Relaxed point defects in CoSi (P213)

Each is one defect in a periodic cell, named by the atoms that it adds and removes. Nearby atoms may have rearranged, and its site needn't be the most stable one. Unless it was free, the lattice is the bulk crystal's, which may come from another functional.

One interstitial B atom (BCo32Si32), relaxed in r2SCAN with the lattice free:
65
Lattice="8.8019 -0.0236 -0.0236 -0.0236 8.8019 -0.0236 8.7546 8.7547 8.7547" pbc="T T T"
Co 0.441 0.439 0.436
Co 4.855 0.449 0.44
Si 2.606 3.972 0.369
Si 7.008 3.956 0.357
Co 4.859 4.834 0.358
Co 9.247 4.829 0.423
Si 2.572 8.388 0.362
Si 6.983 8.36 0.354
Si 6.204 1.753 1.747
Co 8.344 2.626 1.709
Si 6.202 6.179 1.705
Co 8.325 7.027 1.688
Co 3.922 7.091 1.659
Si 1.758 1.756 1.753
Co 3.933 2.642 1.758
Si 1.753 6.201 1.751
Si 4.044 5.02 2.394
Si 8.367 9.166 2.543
Co 6.137 3.924 2.586
Co 10.565 3.907 2.615
Si 8.354 4.782 2.561
Co 6.111 8.303 2.605
Co 10.517 8.318 2.599
Si 3.951 9.173 2.577
B 3.498 3.496 3.493
Co 6.996 6.099 3.895
Co 11.393 6.111 3.897
Si 4.776 6.969 3.95
Si 9.164 6.982 3.93
Co 7.07 10.464 3.893
Co 11.422 10.539 3.881
Si 9.152 11.382 3.922
Si 4.999 11.199 4.015
Co 4.699 4.696 4.693
Si 6.948 12.754 4.748
Co 9.165 4.833 4.808
Si 6.983 8.322 4.762
Si 11.368 8.328 4.755
Co 13.615 9.139 4.806
Co 9.23 9.221 4.802
Si 11.178 12.82 4.97
Si 6.12 6.118 6.115
Co 8.288 7.004 6.094
Co 12.702 6.97 6.072
Si 14.96 10.486 6.149
Co 8.282 11.41 6.083
Co 12.704 11.367 6.084
Si 10.512 6.176 6.153
Si 10.534 10.529 6.151
Co 14.879 12.676 6.944
Si 12.733 13.552 6.919
Co 10.495 8.299 7
Co 14.901 8.262 6.977
Si 12.737 9.138 6.955
Si 8.339 9.159 6.955
Co 10.442 12.697 7.041
Si 8.301 13.567 6.954
Co 15.785 14.875 8.235
Co 11.406 10.491 8.292
Co 15.808 10.469 8.273
Si 9.145 11.348 8.338
Si 13.562 11.342 8.302
Co 11.388 14.887 8.253
Si 9.137 15.759 8.31
Si 13.546 15.759 8.272

One interstitial Be atom (BeCo32Si32), relaxed in r2SCAN with the lattice free:
65
Lattice="8.8094 -0.0259 -0.0259 -0.0259 8.8094 -0.0259 8.7576 8.7577 8.7576" pbc="T T T"
Co 4.865 4.843 0.327
Si 6.985 8.366 0.346
Co 0.446 0.443 0.44
Co 4.858 0.444 0.417
Si 2.591 3.97 0.379
Si 6.997 3.954 0.355
Co 9.232 4.83 0.416
Si 2.564 8.396 0.352
Co 3.92 7.113 1.64
Si 6.2 1.75 1.735
Co 3.937 2.629 1.697
Co 8.329 2.624 1.7
Si 6.193 6.187 1.698
Si 10.55 6.172 1.722
Co 8.321 7.028 1.678
Si 1.771 1.769 1.766
Si 4.033 5.048 2.338
Si 8.372 9.165 2.533
Co 6.069 3.911 2.608
Co 10.512 3.909 2.601
Si 8.338 4.772 2.554
Co 6.106 8.313 2.597
Co 10.515 8.301 2.595
Si 3.946 9.191 2.56
Be 3.54 3.537 3.534
Co 11.422 6.041 3.882
Co 7.002 6.101 3.872
Si 4.773 6.968 3.942
Si 9.17 6.969 3.925
Co 7.09 10.452 3.889
Co 11.415 10.484 3.88
Si 9.168 11.372 3.915
Si 5.024 11.15 4.002
Si 11.369 8.31 4.744
Si 6.944 12.754 4.742
Co 4.799 4.797 4.794
Co 9.141 4.837 4.815
Si 6.991 8.313 4.755
Co 13.629 9.113 4.808
Co 9.23 9.203 4.801
Si 11.127 12.814 4.993
Co 12.697 11.394 6.012
Si 6.134 6.132 6.129
Co 8.292 7.002 6.097
Co 12.687 6.974 6.072
Si 10.536 10.522 6.143
Co 8.29 11.409 6.075
Si 10.512 6.165 6.159
Si 6.164 10.51 6.162
Si 12.74 9.142 6.94
Co 14.887 12.659 6.945
Si 12.73 13.554 6.913
Co 10.492 8.293 6.999
Co 14.911 8.264 6.973
Si 8.343 9.158 6.954
Si 8.289 13.567 6.959
Co 10.429 12.702 7.059
Co 15.788 14.883 8.235
Co 11.41 10.487 8.272
Co 15.814 10.464 8.264
Si 9.141 11.345 8.341
Si 13.558 11.341 8.281
Co 11.386 14.887 8.259
Si 9.135 15.766 8.312
Si 13.543 15.772 8.258

One interstitial N atom (Co32NSi32), relaxed in r2SCAN with the lattice free:
65
Lattice="0.0252 8.8371 0.0141 -0.0134 0.0141 8.7905 8.8185 8.8766 8.7912" pbc="T T T"
Co 0.483 4.877 0.481
N 1.182 2.536 2.706
Co 1.898 4.198 2.696
Co 1.784 8.336 2.66
Co 2.707 10.648 3.945
Co 2.7 6.213 3.965
Si 0.425 7.039 3.997
Si 0.267 2.644 4.139
Co 0.451 4.856 4.84
Si 2.626 8.452 4.815
Co 0.431 0.455 4.879
Si 2.646 4.085 4.872
Co 4.88 4.917 4.87
Co 4.875 9.325 4.861
Co 3.955 7.117 6.134
Co 3.965 11.529 6.149
Si 1.779 1.822 6.177
Si 1.793 6.228 6.184
Si 6.198 10.653 6.202
Si 4.008 4.854 7.012
Co 1.755 8.388 7.044
Co 6.156 8.395 7.049
Si 4.006 9.272 7.004
Co 1.75 3.981 7.074
Co 6.176 12.82 7.063
Co 2.677 6.182 8.318
Co 2.687 10.617 8.34
Co 7.072 10.595 8.339
Co 7.104 15.033 8.34
Si 0.409 2.622 8.396
Si 0.419 7.04 8.379
Si 4.84 7.06 8.37
Si 4.849 11.485 8.38
Si 2.656 8.37 9.133
Si 2.636 4.053 9.214
Si 7.018 8.446 9.201
Co 0.46 9.263 9.241
Co 4.874 9.321 9.245
Si 7.039 12.882 9.201
Co 4.911 13.748 9.25
Si 2.029 10.367 10.441
Si 1.82 6.276 10.549
Co 3.987 7.131 10.524
Co 4.001 11.549 10.536
Co 8.289 11.557 10.488
Co 8.372 15.948 10.533
Si 6.197 10.657 10.584
Si 6.232 15.085 10.586
Si 4.056 4.917 11.396
Si 8.378 9.232 11.396
Si 4.034 9.264 11.432
Si 8.396 13.743 11.406
Co 6.156 8.402 11.452
Co 6.17 12.836 11.472
Co 7.053 10.6 12.743
Si 4.829 7.086 12.79
Si 4.842 11.512 12.795
Co 7.08 15.053 12.754
Si 7.011 8.452 13.612
Si 7.017 12.892 13.623
Co 8.378 15.951 14.937
Co 8.33 11.546 15.001
Si 6.22 15.094 14.99
Si 8.385 9.275 15.805
Si 8.416 13.715 15.815

One interstitial C atom (CCo32Si32), relaxed in r2SCAN with the lattice free:
65
Lattice="-8.8017 -0.0146 0.0223 -0.0223 0.0282 8.8003 8.794 8.8833 8.8063" pbc="T T T"
Co -8.36 0.378 0.439
Co -3.94 0.441 0.457
Si -6.742 1.465 1.601
Si -2.626 1.784 1.806
Si -0.425 0.391 2.607
Si -4.781 0.394 2.654
C 1.2 2.533 2.665
Co -6.195 1.802 3.931
Co -1.783 1.74 3.972
Si -4 2.646 4.013
Si 0.25 2.698 4.159
Si -1.819 4.033 4.85
Co -3.973 0.479 4.865
Co 0.431 0.471 4.878
Si 2.626 4.094 4.886
Co 4.86 4.921 4.883
Si -2.645 1.806 6.214
Si 1.759 1.834 6.183
Co -4.881 2.681 6.156
Co -0.501 2.688 6.225
Si -2.612 6.233 6.222
Si -4.825 0.42 7.01
Si -0.439 0.411 7.016
Si 3.992 4.857 7.028
Co -2.666 3.973 7.082
Co 1.734 3.989 7.093
Si -0.418 4.853 7.051
Co -6.134 1.769 8.326
Co 2.659 6.188 8.335
Co -1.767 1.75 8.358
Si -3.985 2.639 8.396
Si 0.399 2.63 8.415
Co -1.744 6.183 8.368
Si 0.401 7.05 8.399
Si 4.825 7.064 8.389
Si 2.639 8.366 9.139
Si -1.802 4.03 9.232
Si 2.621 4.062 9.238
Si 6.994 8.454 9.218
Co -3.929 4.902 9.275
Co 0.453 4.899 9.302
Co -0.543 2.681 10.533
Co 3.967 7.139 10.547
Co -4.827 2.708 10.555
Si -2.615 6.248 10.614
Si 1.796 6.292 10.575
Co -0.477 7.115 10.559
Si -0.452 4.904 11.434
Si 4.032 4.927 11.416
Co -2.677 4 11.494
Co 1.86 4.238 11.523
Co 1.755 8.364 11.468
Co 6.134 8.422 11.474
Co -1.772 6.223 12.782
Co 2.666 6.254 12.791
Si 0.389 7.09 12.813
Si 4.806 7.104 12.813
Si 2.583 8.485 13.631
Si 6.985 8.478 13.631
Co 0.414 4.929 13.673
Co 3.921 7.153 14.949
Si 1.76 6.27 15.005
Co -0.483 7.118 14.964
Co 1.717 8.424 15.856
Co 6.115 8.433 15.862

One interstitial S atom (Co32SSi32), relaxed in r2SCAN with the lattice free:
65
Lattice="-8.8558 -0.0363 0.0029 -0.0029 0.0106 8.8423 8.8891 8.9493 8.8499" pbc="T T T"
Co -8.396 0.352 0.443
Co -4.02 0.434 0.464
Si -6.519 1.279 1.562
Si -2.685 1.764 1.814
Si -0.451 0.342 2.629
Si -4.741 0.333 2.752
Co -1.781 1.719 3.99
Co -6.137 1.775 3.985
Si -3.986 2.651 4.038
Si 0.27 2.601 4.368
Co -3.951 0.445 4.916
Co 0.419 0.431 4.937
Si -1.795 4.035 4.856
Si 2.669 4.124 4.89
Co 0.456 4.883 4.869
Co 4.929 4.962 4.909
Si -7.053 1.778 6.229
Si -2.662 1.802 6.246
Co -4.896 2.687 6.169
Si -2.597 6.257 6.232
Co -0.527 2.684 6.335
Si -4.843 0.4 7.03
Si 4.039 4.891 7.041
Si -0.442 0.373 7.08
Co -2.674 3.991 7.087
Co 1.758 3.999 7.123
Si -0.394 4.875 7.075
Co -6.151 1.771 8.334
Co 2.702 6.218 8.334
Co -1.806 1.699 8.378
Si -3.995 2.64 8.416
Si 0.412 2.604 8.444
Co -1.727 6.226 8.379
Si 0.423 7.088 8.418
Si 4.888 7.109 8.419
Si 2.704 8.35 9.086
Si -1.829 4.083 9.201
Si 2.691 4.115 9.261
Co 0.488 4.936 9.338
Co 4.929 4.969 9.277
Si 7.058 8.514 9.268
Co -0.687 2.726 10.445
Co -4.804 2.743 10.604
Si -2.591 6.263 10.642
Si 1.841 6.41 10.565
Co -0.452 7.137 10.585
Co 4.046 7.198 10.595
S 1.141 2.695 11.345
Co 1.975 4.455 11.542
Si -0.439 4.914 11.469
Si 4.152 5 11.473
Co 1.794 8.407 11.547
Co 6.231 8.455 11.535
Co -2.654 4.001 11.552
Co -1.735 6.231 12.832
Co 2.755 6.315 12.862
Si 0.439 7.085 12.865
Si 4.903 7.131 12.892
Si 2.653 8.526 13.704
Si 7.082 8.508 13.712
Si 1.814 6.277 15.049
Co -0.433 7.12 15.024
Co 4 7.184 15.019
Co 1.767 8.447 15.902
Co 6.193 8.463 15.944
